Relaxed structures: P63/m Ti3Se4(10-10) on Cm ScAl3N4(010) [wurtzite (11-20)]

3 cells of Ti3Se4(10-10) on 2 of ScAl3N4(010), with [1-210] along [101]; the film is strained by +4.5% and +2.6% in the plane and −2.3% along its normal. The learned potential PET-MAD placed the film on the substrate, for up to three pairs of terminations. DFT then relaxed up to 6 Å on each side of the interface, with the rest of the substrate held and the rest of the film rigid, and the same atoms of each slab alone.

The interface (72 Al, 96 N, 24 Sc, 48 Se and 36 Ti atoms), relaxed in r2SCAN+rVV10:
276
Lattice="0.0003 10.1111 0 -11.1839 0 0 0 0 51.2" pbc="T T F"
Sc -8.468 4.989 6.781
Sc -2.876 4.989 6.781
N -6.631 9.406 6.862
N -1.039 9.406 6.862
N -8.326 1.934 7.147
N -2.735 1.934 7.147
N -6.542 4.471 7.065
N -0.95 4.471 7.065
N -8.405 6.927 7.142
N -2.813 6.927 7.142
Al -8.17 0.13 7.231
Al -2.578 0.13 7.231
Al -6.777 7.66 7.266
Al -1.185 7.66 7.266
Al -6.7 2.709 7.358
Al -1.108 2.709 7.358
N -9.457 4.414 8.476
N -3.865 4.414 8.476
Sc -11.158 10.06 8.457
Sc -5.566 10.06 8.457
Al -9.355 2.548 8.602
Al -3.763 2.548 8.602
Al -5.61 5.096 8.554
Al -0.018 5.096 8.554
N -11.182 7.06 8.61
N -5.59 7.06 8.61
Al -9.315 7.601 8.598
Al -3.723 7.601 8.598
N -9.179 9.515 8.595
N -3.587 9.515 8.595
N -11.178 2.033 8.653
N -5.586 2.033 8.653
Sc -8.412 5.04 10.133
Sc -2.819 5.04 10.133
N -6.603 9.48 10.134
N -1.011 9.48 10.134
Al -8.343 0.035 10.202
Al -2.751 0.035 10.202
N -8.364 2.008 10.206
N -2.772 2.008 10.206
Al -6.498 2.615 10.243
Al -0.906 2.615 10.243
N -6.408 4.523 10.198
N -0.816 4.523 10.198
N -8.4 7.117 10.221
N -2.808 7.117 10.221
Al -6.548 7.603 10.227
Al -0.956 7.603 10.227
N -11.182 2.079 11.787
N -5.59 2.079 11.787
Al -9.321 2.544 11.787
Al -3.729 2.544 11.787
N -9.426 4.414 11.787
N -3.834 4.414 11.787
Al -11.147 5.108 11.787
Al -5.555 5.108 11.787
N -11.145 7.068 11.787
N -5.553 7.068 11.787
Al -9.277 7.681 11.787
Al -3.685 7.681 11.787
N -9.186 9.583 11.787
N -3.594 9.583 11.787
Sc -11.182 10.11 11.787
Sc -5.59 10.11 11.787
Al -8.351 0.052 13.388
Al -2.759 0.052 13.388
N -8.349 2.012 13.388
N -2.757 2.012 13.388
Al -6.482 2.625 13.388
Al -0.89 2.625 13.388
N -6.39 4.527 13.388
N -0.798 4.527 13.388
Sc -8.386 5.054 13.388
Sc -2.795 5.054 13.388
N -8.385 7.134 13.388
N -2.793 7.134 13.388
Al -6.525 7.6 13.388
Al -0.933 7.6 13.388
N -6.63 9.47 13.388
N -1.038 9.47 13.388
N -11.182 2.079 14.989
N -5.59 2.079 14.989
Al -9.321 2.544 14.989
Al -3.729 2.544 14.989
N -9.426 4.414 14.989
N -3.834 4.414 14.989
Al -11.147 5.108 14.989
Al -5.555 5.108 14.989
N -11.145 7.068 14.989
N -5.553 7.068 14.989
Al -9.277 7.681 14.989
Al -3.685 7.681 14.989
N -9.186 9.583 14.989
N -3.594 9.583 14.989
Sc -11.182 10.11 14.989
Sc -5.59 10.11 14.989
Al -8.351 0.052 16.59
Al -2.759 0.052 16.59
N -8.349 2.012 16.59
N -2.757 2.012 16.59
Al -6.482 2.625 16.59
Al -0.89 2.625 16.59
N -6.39 4.527 16.59
N -0.798 4.527 16.59
Sc -8.386 5.054 16.59
Sc -2.795 5.054 16.59
N -8.385 7.134 16.59
N -2.793 7.134 16.59
Al -6.525 7.6 16.59
Al -0.933 7.6 16.59
N -6.63 9.47 16.59
N -1.038 9.47 16.59
N -11.182 2.079 18.19
N -5.59 2.079 18.19
Al -9.321 2.544 18.19
Al -3.729 2.544 18.19
N -9.426 4.414 18.19
N -3.834 4.414 18.19
Al -11.147 5.108 18.19
Al -5.555 5.108 18.19
N -11.145 7.068 18.19
N -5.553 7.068 18.19
Al -9.277 7.681 18.19
Al -3.685 7.681 18.19
N -9.186 9.583 18.19
N -3.594 9.583 18.19
Sc -11.182 10.11 18.19
Sc -5.59 10.11 18.19
Al -2.756 0.049 19.793
Al -8.35 0.051 19.796
N -8.361 2.019 19.788
N -2.767 2.018 19.779
Al -6.495 2.609 19.767
Al -0.898 2.609 19.767
N -6.397 4.517 19.787
N -0.806 4.519 19.785
Sc -8.395 5.027 19.825
Sc -2.802 5.029 19.824
N -8.38 7.107 19.763
N -2.788 7.107 19.761
Al -6.531 7.61 19.779
Al -0.937 7.612 19.779
N -6.611 9.486 19.829
N -1.018 9.488 19.831
N -5.613 2.041 21.331
N -0.018 2.04 21.326
Al -3.767 2.534 21.344
Al -9.292 7.655 21.323
Al -3.702 7.655 21.317
Al -9.361 2.535 21.368
Al -11.154 5.098 21.375
Al -5.563 5.094 21.378
N -11.165 7.065 21.367
N -5.575 7.06 21.367
N -9.198 9.559 21.369
N -3.609 9.557 21.365
N -9.42 4.415 21.468
N -3.827 4.413 21.47
Sc -5.612 10.073 21.507
Sc -0.016 10.075 21.51
N -2.788 1.984 22.941
Al -6.542 2.543 22.927
Al -0.931 2.545 22.924
N -8.404 7.045 22.922
N -2.807 7.048 22.912
Al -8.424 0.024 23.027
Al -2.821 0.022 23.013
N -8.391 1.989 22.976
N -6.405 4.443 22.98
N -0.819 4.446 22.967
Al -6.583 7.572 22.984
Al -0.988 7.582 22.986
Sc -2.787 4.98 23.145
N -6.7 9.427 23.126
N -1.099 9.437 23.135
Sc -8.386 4.97 23.151
Al -9.539 7.734 24.206
Al -3.929 7.737 24.199
N -11.177 1.835 24.317
N -5.576 1.812 24.305
Al -3.952 2.561 24.293
Al -9.531 2.545 24.404
Al -11 5.146 24.356
Al -5.4 5.147 24.364
N -11.154 6.942 24.432
N -5.544 6.946 24.432
N -9.409 9.495 24.466
N -3.797 9.499 24.46
N -9.462 4.323 24.758
N -3.864 4.3 24.762
Sc -5.697 10.013 24.823
Sc -0.135 10.055 24.843
Se -9.088 1.592 27.004
Se -1.597 1.353 27.05
Se -5.394 1.401 27.196
Ti -10.945 1.797 28.627
Ti -3.448 1.764 28.634
Ti -7.285 1.806 28.675
Se -10.953 9.788 29.938
Se -7.237 9.785 29.95
Se -3.504 9.769 29.945
Se -9.105 2.874 30.197
Se -5.359 2.871 30.172
Se -1.636 2.876 30.157
Se -9.089 6.455 30.245
Se -5.37 6.471 30.238
Se -1.646 6.461 30.239
Ti -10.964 4.711 30.538
Ti -7.207 4.699 30.534
Ti -3.525 4.704 30.524
Ti -9.099 8.858 31.47
Ti -5.372 8.864 31.469
Ti -1.632 8.861 31.464
Ti -10.964 1.608 31.663
Ti -7.231 1.609 31.67
Ti -3.499 1.602 31.652
Ti -9.11 5.814 32.736
Ti -5.366 5.815 32.727
Ti -1.63 5.817 32.731
Se -10.965 4.006 32.942
Se -7.233 4.014 32.938
Se -3.499 4.013 32.927
Se -10.96 7.725 32.908
Se -7.233 7.724 32.909
Se -3.502 7.727 32.906
Se -9.096 0.695 33.167
Se -5.368 0.695 33.167
Se -1.64 0.695 33.167
Ti -9.095 8.547 34.56
Ti -5.367 8.547 34.56
Ti -1.64 8.547 34.56
Se -9.096 6.107 35.351
Se -5.368 6.107 35.351
Se -1.64 6.107 35.351
Se -10.96 9.474 36.078
Se -7.232 9.474 36.078
Se -3.504 9.474 36.078
Ti -10.96 7.033 36.869
Ti -7.232 7.033 36.869
Ti -3.504 7.033 36.869
Se -10.96 4.777 38.26
Se -7.232 4.777 38.26
Se -3.504 4.777 38.26
Se -9.095 7.823 38.527
Se -5.367 7.823 38.527
Se -1.639 7.823 38.527
Se -9.097 1.404 38.607
Se -5.369 1.404 38.607
Se -1.641 1.404 38.607
Ti -10.958 9.706 38.717
Ti -7.23 9.706 38.717
Ti -3.502 9.706 38.717
Ti -9.095 3.857 39.797
Ti -5.367 3.857 39.797
Ti -1.639 3.857 39.797
Ti -10.96 6.674 39.966
Ti -7.232 6.674 39.966
Ti -3.504 6.674 39.966
Ti -9.095 0.737 40.935
Ti -5.367 0.737 40.935
Ti -1.639 0.737 40.935
Se -10.96 9.098 41.23
Se -7.232 9.098 41.23
Se -3.504 9.098 41.23
Se -10.96 2.587 41.35
Se -7.232 2.587 41.35
Se -3.504 2.587 41.35
Se -9.096 5.794 41.508
Se -5.368 5.794 41.508
Se -1.64 5.794 41.508
Ti -9.092 3.74 42.902
Ti -5.364 3.74 42.902
Ti -1.636 3.74 42.902
Se -10.954 3.983 44.466
Se -7.226 3.983 44.466
Se -3.498 3.983 44.466

The strained slab of P63/m Ti3Se4(10-10) alone (48 Se and 36 Ti atoms), relaxed in r2SCAN+rVV10:
84
Lattice="0.0003 10.1111 0 -11.1839 0 0 0 0 30.72" pbc="T T F"
Se -9.104 1.46 6.67
Se -5.376 1.459 6.67
Se -1.648 1.455 6.67
Ti -10.968 1.766 8.207
Ti -7.24 1.767 8.207
Ti -3.511 1.766 8.207
Se -10.968 9.793 9.553
Se -7.24 9.793 9.553
Se -3.512 9.793 9.553
Se -9.104 2.892 9.777
Se -5.376 2.892 9.777
Se -1.648 2.892 9.777
Se -9.104 6.477 9.864
Se -5.376 6.478 9.864
Se -1.648 6.478 9.864
Ti -10.968 4.724 10.17
Ti -7.239 4.724 10.17
Ti -3.512 4.724 10.17
Ti -9.104 8.884 11.083
Ti -5.376 8.884 11.083
Ti -1.648 8.884 11.083
Ti -10.968 1.622 11.265
Ti -7.24 1.622 11.265
Ti -3.512 1.622 11.265
Ti -9.104 5.828 12.351
Ti -5.376 5.828 12.351
Ti -1.647 5.828 12.351
Se -10.968 7.747 12.523
Se -7.24 7.747 12.523
Se -3.512 7.747 12.523
Se -10.968 4.022 12.566
Se -7.24 4.022 12.566
Se -3.512 4.022 12.565
Se -9.104 0.722 12.779
Se -5.376 0.722 12.779
Se -1.648 0.722 12.779
Ti -9.104 8.575 14.172
Ti -5.376 8.575 14.172
Ti -1.648 8.575 14.172
Se -9.104 6.135 14.963
Se -5.376 6.135 14.963
Se -1.648 6.135 14.963
Se -10.968 9.502 15.69
Se -7.24 9.502 15.69
Se -3.512 9.502 15.69
Ti -10.968 7.061 16.481
Ti -7.24 7.061 16.481
Ti -3.512 7.061 16.481
Se -10.968 4.805 17.872
Se -7.24 4.805 17.872
Se -3.512 4.805 17.872
Se -9.104 7.85 18.139
Se -5.376 7.85 18.139
Se -1.648 7.85 18.139
Se -9.105 1.432 18.219
Se -5.377 1.432 18.219
Se -1.649 1.432 18.219
Ti -10.966 9.733 18.329
Ti -7.238 9.733 18.329
Ti -3.511 9.733 18.329
Ti -9.103 3.884 19.41
Ti -5.375 3.884 19.41
Ti -1.647 3.884 19.41
Ti -10.968 6.702 19.578
Ti -7.24 6.702 19.578
Ti -3.512 6.702 19.578
Ti -9.103 0.765 20.547
Ti -5.375 0.765 20.547
Ti -1.647 0.765 20.547
Se -10.968 9.126 20.842
Se -7.24 9.126 20.842
Se -3.512 9.126 20.842
Se -10.968 2.615 20.962
Se -7.24 2.615 20.962
Se -3.512 2.615 20.962
Se -9.104 5.822 21.12
Se -5.376 5.822 21.12
Se -1.648 5.822 21.12
Ti -9.1 3.768 22.514
Ti -5.372 3.768 22.514
Ti -1.644 3.768 22.514
Se -10.962 4.011 24.078
Se -7.234 4.011 24.078
Se -3.506 4.011 24.078
